Relaxed structures from a DFT study of a free-standing (010) film of 6 cation layers cut from polar orthorhombic (Pca21) Hf0.5Zr0.5O2; polar axis c, Hf and Zr in alternate planes, with 2 NH3 taken up on each face per 27 Å² cell

They can include metastable forms, forms that only their symmetry keeps from distorting, and reference structures, such as a clean host or a free molecule. Many lattices were held, and may come from another functional. Learned potentials proposed many of the starting structures, and made any amorphous part.

A film (12 H, 6 Hf, 4 N, 24 O and 6 Zr atoms), relaxed in r2SCAN+rVV10:
52
Lattice="5.0614 0 0 -0.0189 5.2481 0 0 0 32" pbc="T T F"
H 4.1 2.745 7.004
H 1.586 5.09 7.092
H 4.654 4.156 7.732
N 4.562 3.144 7.81
H 2.092 3.667 7.834
H 0.417 2.686 7.935
N 2.021 4.681 7.909
H 2.951 5.116 8.04
O 4.446 0.668 8.873
O 1.905 1.912 8.875
Zr 3.664 2.307 9.833
Hf 1.133 0.279 9.875
O 4.971 3.833 10.706
O 2.422 4.029 10.72
O 2.436 1.275 11.273
O 4.983 1.335 11.267
Hf 1.186 2.828 12.127
Zr 3.704 5.029 12.144
O 3.061 3.262 13.082
O 0.54 4.551 13.106
O 3.093 0.632 13.895
O 0.572 1.935 13.867
Hf 1.219 0.18 14.84
Zr 3.743 2.438 14.831
O 5.007 3.866 15.785
O 2.458 3.997 15.784
O 5.017 1.242 16.214
O 2.467 1.373 16.216
Hf 1.21 2.804 17.16
Zr 3.733 5.062 17.168
O 3.084 3.257 18.105
O 0.563 4.56 18.132
O 3.071 0.638 18.918
O 0.549 1.927 18.894
Hf 1.196 0.204 19.872
Zr 3.714 2.406 19.856
O 2.427 3.899 20.726
O 4.974 3.96 20.733
O 4.981 1.209 21.294
O 2.432 1.406 21.279
Hf 1.125 2.903 22.125
Zr 3.655 4.931 22.166
O 4.437 3.292 23.126
O 1.896 4.536 23.125
H 2.961 2.491 23.959
H 0.426 0.061 24.066
N 2.03 2.057 24.09
N 4.572 0.52 24.191
H 2.101 1.042 24.165
H 4.664 1.531 24.269
H 1.596 2.466 24.908
H 4.108 0.12 24.996
